Relaxed point defects in WN2Be (P63mc)

Each is one defect in a periodic cell, named by the atoms that it adds and removes. Nearby atoms may have rearranged, and its site needn't be the most stable one. Unless it was free, the lattice is the bulk crystal's, which may come from another functional.

N in place of one Be atom (Be23N49W24, charge -1), loosely relaxed in r2SCAN+rVV10:
96
Lattice="8.5331 4.9266 0 0 9.8531 0 0 0 10.0656" pbc="T T T"
N 1.371 4.096 1.145
N 8.249 6.453 1.099
N 2.805 1.626 1.15
N 4.233 4.101 1.181
N 7.049 4.097 1.17
N 2.81 6.564 1.194
N 1.382 9.023 1.17
N 4.237 9.012 1.189
N 7.076 8.977 1.196
N 5.661 11.481 1.168
N 8.497 11.484 1.165
N 5.552 6.578 1.315
W 1.364 2.441 2.355
W 4.226 2.447 2.4
W 2.796 4.904 2.409
W 8.465 4.893 2.403
W 1.381 7.381 2.411
W 2.803 9.846 2.407
W 5.661 9.838 2.41
W 8.494 9.833 2.406
W 7.072 12.301 2.411
W 5.628 4.906 2.457
W 4.191 7.387 2.485
W 7.025 7.37 2.518
N 2.8 1.639 3.788
N 1.386 4.075 3.791
N 4.218 4.078 3.826
N 2.791 6.547 3.835
N 8.509 6.541 3.811
N 1.4 9.022 3.817
N 7.082 9.047 3.845
N 4.235 9.051 3.839
N 5.658 11.492 3.809
N 8.508 11.486 3.811
N 7.082 13.938 3.835
N 5.629 6.548 3.899
Be 1.4 0.827 4.591
Be 0.01 3.288 4.592
Be 2.817 3.268 4.607
Be 5.662 3.269 4.618
Be 4.24 5.735 4.642
Be 7.086 5.719 4.641
Be 1.404 5.764 4.605
Be 2.802 8.226 4.62
Be 5.654 8.233 4.639
Be 4.257 10.669 4.61
Be 7.092 10.671 4.602
Be 8.523 13.136 4.61
N 0.056 3.324 6.175
N 2.894 3.308 6.205
N 5.712 3.332 6.21
N 1.489 5.776 6.194
N 4.316 5.755 6.233
N 7.177 5.761 6.227
N 0.063 8.23 6.198
N 2.906 8.205 6.205
N 5.735 8.235 6.22
N 1.499 10.697 6.183
N 4.332 10.706 6.203
N 7.13 10.723 6.188
W 0.039 4.993 7.411
W 1.476 7.41 7.444
W 7.188 7.426 7.411
W 0.112 9.883 7.446
W 2.921 9.861 7.425
W 7.152 12.369 7.42
W 1.467 2.483 7.451
W 2.887 4.942 7.458
W 5.739 4.96 7.49
W 4.326 7.397 7.464
W 5.751 9.879 7.469
W 4.311 12.341 7.452
N 0.071 3.436 8.706
N 7.34 5.748 8.833
N 0.052 8.229 8.849
N 1.564 10.643 8.776
N 7.154 10.799 8.777
N 2.88 3.3 8.863
N 5.728 3.312 8.864
N 1.461 5.78 8.851
N 4.319 5.769 8.898
N 2.898 8.22 8.862
N 5.741 8.203 8.853
N 4.321 10.685 8.858
Be 2.812 1.643 9.604
Be 1.403 4.103 9.592
Be 4.287 4.115 9.638
Be 2.86 6.592 9.641
Be 1.439 9.097 9.616
Be 4.309 9.061 9.634
Be 5.753 11.455 9.618
Be 8.529 11.458 9.612
Be 7.16 13.877 9.62
Be 5.697 6.692 9.806
Be 7.318 8.298 9.788
N 7.461 6.624 10.005

N in place of one Be atom (Be23N49W24, charge -3), loosely relaxed in r2SCAN+rVV10:
96
Lattice="8.5331 4.9266 0 0 9.8531 0 0 0 10.0656" pbc="T T T"
N 8.099 6.817 0.136
N 2.797 1.645 1.174
N 1.375 4.079 1.166
N 4.255 4.111 1.159
N 7.107 4.152 1.166
N 2.836 6.569 1.153
N 4.267 9.027 1.178
N 1.392 9.065 1.174
N 5.68 11.496 1.155
N 8.519 11.493 1.16
N 5.713 6.578 1.251
N 7.11 9 1.254
N 8.44 6.618 1.372
W 4.249 2.46 2.392
W 2.825 4.925 2.393
W 5.668 4.929 2.437
W 1.411 7.396 2.392
W 4.252 7.383 2.413
W 2.829 9.857 2.414
W 5.682 9.858 2.414
W 8.518 9.859 2.44
W 7.1 12.326 2.392
W 1.419 2.474 2.478
W 8.516 4.916 2.48
W 7.065 7.41 2.632
N 1.422 4.135 3.841
N 4.237 4.093 3.803
N 2.822 6.568 3.793
N 1.436 9.013 3.83
N 4.253 9.033 3.821
N 2.862 11.484 3.832
N 5.672 11.504 3.791
N 8.524 11.517 3.804
N 7.079 13.935 3.839
N 0.011 1.629 3.911
N 5.614 6.547 3.889
N 7.087 9.097 3.889
Be 1.414 0.819 4.636
Be 0.016 3.313 4.636
Be 2.853 3.289 4.609
Be 7.087 5.709 4.635
Be 1.424 5.768 4.588
Be 4.23 5.758 4.6
Be 2.824 8.212 4.612
Be 4.25 10.681 4.613
Be 7.078 10.691 4.6
Be 5.666 13.115 4.585
Be 8.528 13.118 4.607
Be 5.626 8.24 4.65
N 2.82 3.258 6.188
N 7.081 5.741 6.196
N 1.416 5.796 6.163
N 4.203 5.751 6.173
N 0.004 8.236 6.186
N 2.853 8.198 6.196
N 5.68 8.208 6.224
N 8.519 8.229 6.196
N 1.431 10.662 6.21
N 4.277 10.661 6.198
N 7.068 10.721 6.173
N 5.64 13.107 6.159
W 1.402 2.459 7.45
W 2.798 4.916 7.409
W 5.606 4.894 7.375
W 8.521 4.937 7.444
W 1.42 7.411 7.44
W 7.102 7.391 7.448
W 2.871 9.835 7.431
W 8.508 9.931 7.376
W 4.244 12.302 7.436
W 7.092 12.357 7.411
W 4.268 7.371 7.467
W 5.706 9.852 7.469
N 0.045 3.49 8.648
N 6.95 5.597 8.646
N 5.652 3.282 8.838
N 4.159 5.678 8.775
N 1.401 5.772 8.837
N 5.714 8.193 8.833
N 1.513 10.616 8.762
N 7.114 10.797 8.776
N 2.813 3.272 8.855
N 2.855 8.202 8.865
N 4.276 10.664 8.866
N 8.524 13.163 8.855
Be 2.749 1.626 9.611
Be 1.395 4.091 9.587
Be 4.259 4.147 9.594
Be 7.104 4.126 9.587
Be 2.874 6.562 9.593
Be 4.359 8.974 9.62
Be 1.385 9.115 9.612
Be 5.705 11.465 9.595
Be 8.491 11.472 9.595
Be 6.528 6.507 9.912
Be 7.574 8.33 9.912

N in place of one Be atom (Be23N49W24, charge -2, atomic moments summing to 0.8 μB), loosely relaxed in r2SCAN+rVV10:
96
Lattice="8.5331 4.9266 0 0 9.8531 0 0 0 10.0656" pbc="T T T"
N 7.862 6.951 0.229
N 2.812 1.646 1.177
N 1.379 4.09 1.162
N 4.253 4.111 1.164
N 7.097 4.141 1.162
N 2.832 6.569 1.163
N 5.651 6.568 1.243
N 1.399 9.048 1.177
N 4.262 9.029 1.184
N 7.088 9.056 1.244
N 5.677 11.498 1.163
N 8.517 11.496 1.164
N 8.494 6.585 1.298
W 4.253 2.461 2.399
W 2.822 4.925 2.398
W 5.668 4.927 2.434
W 1.411 7.392 2.399
W 4.241 7.388 2.424
W 2.831 9.857 2.415
W 5.673 9.869 2.424
W 8.519 9.864 2.434
W 7.097 12.327 2.398
W 8.514 14.763 2.45
W 1.422 2.479 2.451
W 7.064 7.411 2.563
N 1.419 4.118 3.827
N 4.243 4.097 3.807
N 2.824 6.567 3.802
N 1.427 9.021 3.824
N 4.251 9.036 3.829
N 2.852 11.488 3.824
N 5.675 11.505 3.802
N 8.524 11.512 3.808
N 7.094 13.947 3.826
N 0.004 1.634 3.87
N 5.644 6.564 3.867
N 7.088 9.065 3.866
Be 1.415 0.82 4.631
Be 0.012 3.298 4.623
Be 2.851 3.285 4.613
Be 7.1 5.722 4.623
Be 1.424 5.766 4.592
Be 4.235 5.754 4.602
Be 2.829 8.216 4.621
Be 4.25 10.677 4.622
Be 7.085 10.691 4.602
Be 5.669 13.119 4.59
Be 8.531 13.123 4.613
Be 5.637 8.235 4.651
N 0.004 3.293 6.188
N 2.837 3.252 6.193
N 7.101 5.73 6.189
N 1.429 5.784 6.168
N 4.226 5.752 6.177
N 0.017 8.226 6.193
N 2.868 8.195 6.207
N 5.693 8.202 6.229
N 1.44 10.658 6.212
N 4.287 10.654 6.209
N 7.082 10.699 6.177
N 5.657 13.105 6.166
W 1.412 2.453 7.45
W 2.817 4.911 7.411
W 5.629 4.893 7.383
W 1.432 7.403 7.441
W 7.125 7.376 7.431
W 2.869 9.83 7.442
W 8.524 9.91 7.384
W 4.259 12.297 7.442
W 7.103 12.34 7.41
W 0 0.003 7.452
W 4.283 7.361 7.476
W 5.718 9.842 7.476
N 0.056 3.457 8.666
N 6.984 5.604 8.666
N 5.666 3.277 8.84
N 4.179 5.677 8.785
N 1.413 5.762 8.838
N 1.493 10.627 8.798
N 7.123 10.777 8.786
N 2.827 3.27 8.854
N 2.864 8.198 8.871
N 5.756 8.165 8.876
N 4.282 10.655 8.87
N 8.532 13.15 8.854
Be 2.775 1.625 9.614
Be 1.401 4.099 9.587
Be 4.264 4.137 9.599
Be 7.101 4.118 9.587
Be 2.878 6.554 9.603
Be 4.342 8.982 9.628
Be 1.397 9.092 9.615
Be 5.712 11.464 9.602
Be 8.5 11.472 9.599
Be 6.336 6.57 9.838
Be 7.428 8.462 9.838

N in place of one W atom (Be24N49W23, charge +1), loosely relaxed in r2SCAN+rVV10:
96
Lattice="8.5331 4.9266 0 0 9.8531 0 0 0 10.0656" pbc="T T T"
N 0.1 1.483 1.172
N 2.85 1.65 1.193
N 6.999 4.041 1.206
N 1.406 4.094 1.197
N 4.236 4.102 1.202
N 2.814 6.601 1.199
N 5.725 6.551 1.194
N 4.247 9.031 1.194
N 7.117 8.998 1.199
N 1.339 9.202 1.168
N 5.666 11.475 1.198
N 8.53 11.537 1.19
N 0.578 10.186 1.87
W 4.247 2.457 2.432
W 2.819 4.935 2.423
W 5.69 4.877 2.421
W 1.408 7.423 2.434
W 4.272 7.38 2.417
W 7.129 7.369 2.44
W 5.675 9.839 2.42
W 8.524 9.868 2.419
W 7.075 12.357 2.407
W 1.413 2.453 2.453
W 2.826 9.857 2.455
N 2.827 1.637 3.813
N 1.415 4.123 3.818
N 4.229 4.105 3.826
N 0.004 6.578 3.791
N 2.848 6.563 3.811
N 5.701 6.568 3.793
N 4.276 9.017 3.819
N 7.101 9.038 3.81
N 5.665 11.469 3.833
N 7.01 4.053 3.867
N 8.52 6.676 3.898
N 1.51 8.967 3.898
Be 7.228 5.669 4.531
Be 8.519 13.283 4.531
Be 1.265 0.733 4.551
Be 2.827 3.285 4.61
Be 4.282 5.732 4.602
Be 1.409 5.771 4.606
Be 2.817 8.211 4.625
Be 5.703 8.194 4.606
Be 8.518 8.187 4.624
Be 4.263 10.665 4.611
Be 7.1 10.704 4.601
Be 5.71 13.144 4.629
N 2.844 3.284 6.221
N 5.672 3.274 6.238
N 1.418 5.743 6.22
N 4.263 5.747 6.221
N 7.105 5.738 6.197
N 2.853 8.197 6.236
N 5.686 8.203 6.222
N 8.528 8.22 6.238
N 1.418 10.668 6.197
N 4.264 10.666 6.221
N 7.112 10.665 6.219
N 8.525 13.133 6.196
W 1.421 2.457 7.444
W 7.108 7.379 7.45
W 2.843 9.849 7.445
W 8.527 14.772 7.433
W -0.001 4.925 7.464
W 2.842 4.924 7.457
W 5.689 4.922 7.453
W 1.415 7.385 7.451
W 4.266 7.384 7.465
W 5.687 9.847 7.457
W 4.26 12.307 7.46
W 7.109 12.312 7.451
N 1.424 10.674 8.832
N 2.836 3.28 8.86
N 1.416 5.746 8.864
N 4.261 5.746 8.869
N 7.114 5.738 8.855
N 2.827 8.216 8.873
N 5.687 8.206 8.865
N 8.53 8.192 8.873
N 4.261 10.668 8.859
N 7.107 10.671 8.866
N 5.68 13.131 8.861
N 8.526 13.144 8.854
Be 0.019 1.617 9.604
Be 2.848 1.646 9.648
Be 2.829 6.568 9.647
Be 7.103 9.019 9.65
Be 1.411 9.064 9.602
Be 8.522 11.509 9.646
Be 1.416 4.092 9.653
Be 4.262 4.104 9.655
Be 7.107 4.103 9.666
Be 5.694 6.556 9.652
Be 4.255 9.035 9.651
Be 5.685 11.496 9.651

N in place of one W atom (Be24N49W23, charge -1), loosely relaxed in r2SCAN+rVV10:
96
Lattice="8.5331 4.9266 0 0 9.8531 0 0 0 10.0656" pbc="T T T"
N 0.099 1.488 1.17
N 2.847 1.646 1.186
N 7.011 4.048 1.211
N 1.409 4.092 1.192
N 4.235 4.097 1.19
N 0.001 6.595 1.181
N 2.812 6.594 1.189
N 5.712 6.556 1.184
N 4.244 9.03 1.189
N 7.116 8.996 1.188
N 1.337 9.201 1.171
N 5.667 11.473 1.19
N 0.583 0.34 1.873
W 4.248 2.452 2.429
W 2.83 4.933 2.42
W 5.703 4.886 2.419
W 1.383 7.421 2.438
W 4.263 7.379 2.417
W 7.115 7.355 2.44
W 5.68 9.833 2.418
W 8.528 9.861 2.416
W 7.086 12.353 2.421
W 1.411 2.452 2.453
W 2.828 9.852 2.454
N 1.423 4.119 3.817
N 4.233 4.096 3.836
N 0.005 6.556 3.8
N 2.843 6.562 3.82
N 5.683 6.574 3.8
N 4.276 9.019 3.821
N 7.107 9.032 3.819
N 2.834 11.488 3.82
N 5.667 11.466 3.836
N 0.001 1.752 3.909
N 7.029 4.058 3.871
N 1.517 8.977 3.911
Be 7.242 5.664 4.523
Be 8.525 13.291 4.523
Be 1.272 0.734 4.551
Be 2.835 3.282 4.607
Be 4.287 5.732 4.598
Be 1.417 5.77 4.601
Be 2.811 8.213 4.624
Be 5.702 8.189 4.602
Be 8.52 8.18 4.625
Be 4.263 10.667 4.607
Be 7.108 10.695 4.597
Be 5.714 13.15 4.619
N 1.418 0.818 6.194
N 2.838 3.283 6.215
N 1.416 5.745 6.214
N 4.264 5.747 6.213
N 7.105 5.742 6.187
N 2.857 8.196 6.232
N 5.685 8.205 6.214
N 8.528 8.227 6.231
N 4.264 10.668 6.215
N 7.111 10.67 6.212
N 5.672 13.125 6.225
N 8.527 13.132 6.187
W 1.414 2.46 7.446
W 8.524 4.921 7.435
W 2.837 9.848 7.446
W 4.259 2.459 7.46
W 2.839 4.926 7.457
W 5.685 4.921 7.452
W 1.413 7.391 7.451
W 4.263 7.385 7.467
W 7.105 7.383 7.451
W 5.685 9.849 7.457
W 8.526 9.854 7.466
W 7.104 12.317 7.451
N 1.422 0.823 8.839
N 2.835 3.282 8.863
N 5.68 3.281 8.867
N 1.415 5.747 8.868
N 4.261 5.745 8.871
N 7.111 5.74 8.861
N 2.824 8.218 8.881
N 5.683 8.208 8.869
N 8.528 8.193 8.879
N 4.258 10.67 8.863
N 7.104 10.672 8.871
N 8.526 13.144 8.862
Be 0.016 1.617 9.608
Be 2.848 1.648 9.65
Be 7.101 9.02 9.65
Be 1.407 9.064 9.609
Be 8.521 11.505 9.649
Be 1.416 4.095 9.654
Be 4.263 4.106 9.654
Be 7.11 4.107 9.68
Be 2.825 6.569 9.652
Be 5.688 6.556 9.651
Be 4.251 9.037 9.652
Be 5.685 11.497 9.654

N in place of one W atom (Be24N49W23, charge -3), loosely relaxed in r2SCAN+rVV10:
96
Lattice="8.5331 4.9266 0 0 9.8531 0 0 0 10.0656" pbc="T T T"
N -0.001 1.426 1.209
N 2.855 1.649 1.184
N 1.417 4.072 1.174
N 4.298 4.117 1.173
N 7.296 4.213 1.209
N 0 6.555 1.184
N 2.816 6.586 1.175
N 5.673 6.577 1.182
N 4.237 9.048 1.174
N 7.116 8.999 1.173
N 1.235 9.141 1.209
N 5.714 11.517 1.174
N 0 -0.001 1.66
W 4.292 2.478 2.415
W 0.001 4.898 2.414
W 2.847 4.925 2.413
W 4.243 7.404 2.414
W 5.691 9.85 2.413
W 1.428 2.421 2.453
W 5.723 4.952 2.452
W 7.104 7.347 2.451
W 1.384 7.407 2.453
W 2.81 9.877 2.454
W 7.15 12.332 2.453
N 1.433 4.114 3.844
N 4.257 4.104 3.845
N 0.003 6.522 3.816
N 2.851 6.556 3.844
N 5.648 6.592 3.816
N 4.281 9.033 3.844
N 7.108 9.04 3.845
N 2.886 11.516 3.816
N 5.686 11.481 3.844
N 0.001 1.72 3.922
N 1.493 8.991 3.923
N 7.044 13.918 3.922
Be 7.29 5.644 4.516
Be 0.002 8.41 4.515
Be 1.25 10.572 4.515
Be 2.845 3.278 4.589
Be 5.731 3.31 4.61
Be 1.418 5.75 4.589
Be 4.273 5.751 4.589
Be 2.804 8.234 4.61
Be 5.689 8.204 4.59
Be 8.531 8.161 4.61
Be 4.262 10.676 4.589
Be 7.116 10.677 4.588
N 1.423 0.821 6.19
N 0 3.299 6.229
N 2.845 3.282 6.214
N 5.676 3.277 6.229
N 1.42 5.747 6.214
N 4.267 5.749 6.214
N 7.111 5.747 6.191
N 0 8.211 6.191
N 2.856 8.204 6.23
N 5.687 8.209 6.214
N 4.266 10.676 6.214
N 7.113 10.674 6.213
W 1.418 2.457 7.45
W 8.53 4.928 7.443
W 4.264 2.464 7.463
W 2.842 4.928 7.455
W 5.69 4.929 7.451
W 1.415 7.394 7.452
W 4.263 7.39 7.464
W 7.109 7.385 7.451
W 2.836 9.856 7.451
W 5.686 9.855 7.455
W 8.529 9.854 7.463
W 7.112 12.321 7.45
N 1.421 0.823 8.856
N 2.842 3.284 8.861
N 5.701 3.293 8.875
N 1.418 5.747 8.861
N 4.263 5.749 8.862
N 7.105 5.749 8.855
N 2.826 8.221 8.878
N 5.684 8.212 8.861
N 8.53 8.194 8.876
N 4.263 10.677 8.861
N 7.109 10.674 8.862
N 8.53 13.136 8.855
Be 2.848 1.647 9.663
Be 1.423 4.095 9.656
Be 4.27 4.118 9.655
Be 7.118 4.113 9.659
Be 2.828 6.571 9.657
Be 5.681 6.573 9.663
Be 8.531 6.558 9.66
Be 1.408 9.041 9.66
Be 4.256 9.044 9.657
Be 7.101 9.023 9.656
Be 5.699 11.5 9.656
Be 8.53 11.492 9.664

N in place of one W atom (Be24N49W23, charge -5, atomic moments summing to 1.8 μB), loosely relaxed in r2SCAN+rVV10:
96
Lattice="8.5331 4.9266 0 0 9.8531 0 0 0 10.0656" pbc="T T T"
N 6.878 13.821 0.921
N 4.165 4.076 1.115
N 0.06 6.555 1.122
N 5.712 6.623 1.123
N 5.614 11.416 1.115
N 1.421 4.101 1.179
N 2.865 6.569 1.174
N 8.526 6.621 1.211
N 1.464 8.993 1.209
N 4.264 9.032 1.181
N 7.123 9.044 1.178
N 2.822 11.481 1.167
W 5.693 4.908 2.199
W 7.099 12.325 2.2
W 1.413 2.421 2.439
W 0.014 4.939 2.418
W 2.841 4.923 2.418
W 1.451 7.442 2.396
W 4.286 7.393 2.418
W 7.173 7.377 2.397
W 5.688 9.846 2.419
W 2.802 9.862 2.438
W 4.262 12.31 2.385
N 7.277 14.051 3.1
N 4.342 4.116 3.782
N 5.728 6.548 3.797
N 0.006 6.611 3.797
N 2.885 6.551 3.84
N 7.123 9.067 3.836
N 2.91 11.528 3.834
N 5.737 11.545 3.785
N 1.441 4.136 3.852
N 8.526 6.671 3.929
N 1.507 8.969 3.931
N 4.306 9.029 3.854
N 7.196 4.157 4.481
Be 4.363 5.723 4.542
Be 1.201 10.544 4.495
Be 7.141 10.769 4.544
Be 0.011 3.268 4.6
Be 2.851 3.256 4.56
Be 1.439 5.778 4.566
Be 2.836 8.226 4.597
Be 5.724 8.207 4.567
Be 4.251 10.688 4.56
Be 5.779 3.336 4.659
Be 7.225 5.779 4.661
Be 0.084 8.295 4.659
N 0.003 3.315 6.225
N 2.842 3.289 6.185
N 4.296 5.744 6.19
N 1.438 5.767 6.2
N 2.875 8.196 6.222
N 5.716 8.212 6.201
N 1.415 10.668 6.182
N 4.271 10.666 6.187
N 7.123 10.697 6.19
N 5.659 3.266 6.25
N 7.123 5.812 6.285
N 0.064 8.19 6.284
W 1.42 2.465 7.44
W 0.012 4.949 7.448
W 2.856 4.927 7.434
W 4.29 7.39 7.449
W 2.843 9.849 7.439
W 5.695 9.862 7.436
W 4.245 12.303 7.436
W 0.017 0.012 7.462
W 5.693 4.93 7.459
W 1.456 7.388 7.481
W 7.126 7.42 7.483
W 7.113 12.317 7.458
N 5.63 3.25 8.806
N 2.829 3.278 8.84
N 4.25 10.664 8.84
N 1.42 0.822 8.865
N 0.015 3.318 8.861
N 1.449 5.74 8.858
N 4.275 5.748 8.853
N 7.123 5.773 8.863
N 0.026 8.209 8.863
N 2.875 8.21 8.862
N 5.693 8.238 8.86
N 7.114 10.68 8.854
Be 7.178 4.145 9.539
Be 4.268 4.086 9.615
Be 0.02 6.58 9.623
Be 5.705 6.585 9.624
Be 5.676 11.509 9.615
Be 0.008 1.573 9.731
Be 1.423 4.091 9.66
Be 2.859 6.579 9.657
Be 4.253 9.043 9.662
Be 7.128 9.041 9.659
Be 1.369 9.069 9.73
Be 2.832 11.487 9.653

N in place of one W atom (Be24N49W23, charge -2, atomic moments summing to 0.9 μB), loosely relaxed in r2SCAN+rVV10:
96
Lattice="8.5331 4.9266 0 0 9.8531 0 0 0 10.0656" pbc="T T T"
N 0.097 1.486 1.171
N 2.849 1.645 1.188
N 1.412 4.091 1.188
N 4.244 4.1 1.185
N 7.016 4.054 1.198
N 2.816 6.593 1.18
N 5.695 6.555 1.179
N 4.248 9.033 1.184
N 7.117 8.997 1.179
N 1.334 9.197 1.17
N 5.673 11.48 1.185
N 8.525 11.508 1.178
N 0.574 0.333 1.872
W 4.26 2.46 2.427
W 2.834 4.935 2.42
W 5.715 4.902 2.419
W 7.113 7.344 2.442
W 1.38 7.419 2.441
W 4.255 7.387 2.416
W 5.687 9.837 2.42
W 8.525 9.846 2.417
W 7.105 12.351 2.422
W 1.413 2.451 2.453
W 2.829 9.85 2.453
N 1.428 4.115 3.823
N 4.239 4.097 3.84
N 0.001 6.542 3.814
N 2.847 6.559 3.833
N 5.668 6.578 3.814
N 4.277 9.025 3.827
N 7.107 9.034 3.833
N 2.841 11.49 3.821
N 5.67 11.47 3.84
N 0.008 1.751 3.921
N 7.036 4.062 3.891
N 1.521 8.983 3.922
Be 7.251 5.659 4.513
Be 1.27 10.584 4.549
Be 8.527 13.301 4.512
Be 2.841 3.286 4.601
Be 5.725 3.305 4.613
Be 4.286 5.736 4.593
Be 1.409 5.773 4.594
Be 2.811 8.212 4.621
Be 5.702 8.182 4.595
Be 8.518 8.18 4.622
Be 4.269 10.668 4.601
Be 7.111 10.693 4.592
N 1.415 0.817 6.196
N 2.836 3.282 6.213
N 5.669 3.272 6.225
N 1.415 5.744 6.213
N 4.262 5.746 6.213
N 7.106 5.744 6.187
N 2.855 8.196 6.233
N 5.682 8.205 6.213
N 8.527 8.227 6.232
N 4.261 10.667 6.213
N 7.108 10.67 6.213
N 8.528 13.134 6.187
W 1.413 2.459 7.447
W 8.52 4.921 7.437
W 2.835 9.85 7.447
W 4.254 2.457 7.457
W 2.835 4.925 7.456
W 5.686 4.923 7.451
W 1.41 7.388 7.451
W 4.262 7.385 7.467
W 7.102 7.383 7.451
W 5.681 9.849 7.456
W 8.526 9.855 7.466
W 7.105 12.318 7.45
N 1.42 0.822 8.84
N 2.833 3.28 8.862
N 5.674 3.278 8.858
N 1.414 5.745 8.865
N 4.259 5.743 8.866
N 7.109 5.741 8.86
N 2.822 8.217 8.877
N 5.681 8.208 8.865
N 8.526 8.193 8.876
N 4.255 10.67 8.861
N 7.101 10.673 8.866
N 8.524 13.142 8.86
Be 0.012 1.617 9.615
Be 1.404 9.061 9.615
Be 2.85 1.648 9.655
Be 1.416 4.094 9.656
Be 4.267 4.106 9.657
Be 7.103 4.105 9.689
Be 2.824 6.568 9.653
Be 5.683 6.558 9.655
Be 4.251 9.038 9.655
Be 7.098 9.021 9.652
Be 5.687 11.502 9.657
Be 8.518 11.502 9.654

N in place of one W atom (Be24N49W23, charge -4, atomic moments summing to 0.9 μB), relaxed in r2SCAN+rVV10:
96
Lattice="8.5331 4.9266 0 0 9.8531 0 0 0 10.0656" pbc="T T T"
N 6.87 13.811 0.918
N 4.156 4.074 1.111
N 0.068 6.567 1.12
N 5.725 6.625 1.123
N 5.606 11.408 1.114
N 1.42 4.106 1.182
N 2.866 6.575 1.18
N 8.519 6.625 1.219
N 1.467 8.984 1.214
N 4.265 9.03 1.184
N 7.126 9.046 1.183
N 2.818 11.479 1.167
W 5.674 4.903 2.189
W 7.086 12.321 2.18
W 1.414 2.427 2.44
W 0.016 4.947 2.42
W 2.84 4.925 2.418
W 4.291 7.393 2.419
W 7.183 7.38 2.395
W 1.456 7.452 2.393
W 5.687 9.844 2.421
W 2.805 9.862 2.439
W 4.258 12.309 2.386
N 7.196 4.156 3.126
N 1.442 4.138 3.848
N 4.342 4.115 3.779
N 5.738 6.539 3.789
N 0.008 6.619 3.795
N 2.885 6.554 3.831
N 4.307 9.028 3.849
N 7.125 9.065 3.827
N 2.905 11.525 3.831
N 5.74 11.551 3.782
N 8.524 6.678 3.919
N 1.514 8.962 3.919
Be 4.361 5.721 4.546
Be 1.203 10.547 4.499
Be 7.142 10.779 4.546
N 7.225 14.02 4.482
Be 0.016 3.268 4.607
Be 2.857 3.258 4.563
Be 1.44 5.777 4.57
Be 2.842 8.229 4.604
Be 5.728 8.214 4.571
Be 4.253 10.693 4.564
Be 7.216 5.793 4.671
Be 0.098 8.276 4.668
Be 5.787 13.184 4.663
N 1.409 0.813 6.183
N 0.002 3.314 6.226
N 2.842 3.289 6.185
N 4.295 5.747 6.191
N 1.439 5.768 6.202
N 2.874 8.196 6.225
N 5.717 8.212 6.202
N 4.271 10.666 6.187
N 7.125 10.695 6.19
N 5.658 3.268 6.25
N 7.124 5.813 6.291
N 0.064 8.187 6.288
W 1.418 2.466 7.44
W 4.244 2.45 7.434
W 0.013 4.947 7.449
W 2.855 4.928 7.434
W 2.843 9.848 7.44
W 5.696 9.862 7.434
W 0.017 0.01 7.469
W 5.691 4.93 7.461
W 1.456 7.389 7.484
W 4.289 7.392 7.451
W 7.126 7.421 7.487
W 7.115 12.318 7.46
N 2.829 3.278 8.836
N 5.631 3.25 8.803
N 4.253 10.664 8.836
N 1.424 0.822 8.865
N 0.016 3.313 8.867
N 1.451 5.742 8.858
N 4.276 5.749 8.852
N 7.125 5.77 8.865
N 0.027 8.21 8.863
N 2.872 8.213 8.867
N 5.696 8.241 8.858
N 7.115 10.683 8.851
Be 7.16 4.136 9.53
Be 4.258 4.08 9.61
Be 0.023 6.58 9.619
Be 5.707 6.579 9.623
Be 5.666 11.504 9.611
Be 0.007 1.602 9.722
Be 1.423 4.094 9.66
Be 2.86 6.573 9.658
Be 1.403 9.049 9.715
Be 4.263 9.042 9.661
Be 7.125 9.045 9.66
Be 2.831 11.486 9.651

Be in place of one N atom (Be25N47W24, charge +1), loosely relaxed in r2SCAN+rVV10:
96
Lattice="8.5331 4.9266 0 0 9.8531 0 0 0 10.0656" pbc="T T T"
Be 0.502 1.949 0.027
Be 7.059 5.709 0.503
N 7.077 4.137 1.105
N 5.713 6.527 1.105
N 1.438 4.133 1.167
N 4.267 4.105 1.182
N 0.008 6.576 1.173
N 2.847 6.58 1.174
N 4.275 9.037 1.172
N 7.136 9.008 1.175
N 1.41 9.063 1.179
N 2.864 11.499 1.168
N 5.699 11.49 1.175
W 1.452 2.488 2.429
W 0.022 4.926 2.411
W 2.851 4.935 2.423
W 5.661 4.907 2.445
W 8.498 4.952 2.378
W 7.14 7.346 2.366
W 1.427 7.41 2.41
W 4.277 7.393 2.396
W 5.709 9.844 2.411
W 2.851 9.873 2.409
W 4.276 12.312 2.421
W 7.12 12.321 2.398
N 0.002 1.64 3.807
N 1.424 4.137 3.835
N 4.268 4.1 3.837
N 7.127 4.115 3.814
N 0.008 6.589 3.805
N 2.863 6.587 3.808
N 5.715 6.574 3.809
N 1.445 9.037 3.831
N 4.29 9.021 3.802
N 7.131 9.039 3.829
N 2.875 11.473 3.835
N 5.716 11.496 3.808
Be 2.836 3.274 4.607
Be 1.417 5.751 4.604
Be 4.263 5.757 4.606
Be 7.129 5.761 4.624
Be 0.024 8.237 4.603
Be 2.845 8.226 4.599
Be 5.726 8.207 4.599
Be 8.522 8.213 4.615
Be 1.423 10.662 4.613
Be 4.264 10.664 4.604
Be 7.124 10.665 4.599
Be 5.693 13.125 4.606
N 1.401 0.823 6.235
N 2.829 3.274 6.213
N 1.409 5.747 6.208
N 4.255 5.749 6.201
N 7.105 5.742 6.238
N 2.829 8.222 6.205
N 5.695 8.196 6.212
N 8.526 8.188 6.235
N 4.261 10.66 6.207
N 7.113 10.652 6.204
N 5.684 13.125 6.202
N 8.525 13.147 6.213
W 2.832 4.925 7.439
W 1.408 7.394 7.445
W 4.247 7.394 7.428
W 5.684 9.838 7.444
W 4.257 12.305 7.439
W 7.105 12.297 7.428
W 1.413 2.457 7.477
W 5.665 4.913 7.453
W 8.515 4.932 7.497
W 7.107 7.372 7.498
W 8.529 9.84 7.461
W 2.83 9.858 7.462
N 4.224 5.746 8.844
N 5.665 13.101 8.843
N 1.411 0.85 8.925
N 0.019 3.265 8.925
N 2.852 3.29 8.859
N 7.035 5.702 8.887
N 1.417 5.758 8.851
N 2.83 8.214 8.854
N 5.661 8.216 8.861
N 4.272 10.667 8.853
N 7.106 10.662 8.854
N 8.522 13.112 8.861
Be 4.242 4.095 9.639
Be 1.457 4.172 9.634
Be 0.001 6.545 9.634
Be 2.801 6.586 9.632
Be 5.474 6.662 9.559
Be 4.244 9.049 9.633
Be 7.121 9.021 9.636
Be 1.411 9.051 9.639
Be 2.913 11.5 9.634
Be 5.679 11.45 9.632
Be 7.081 13.724 9.557
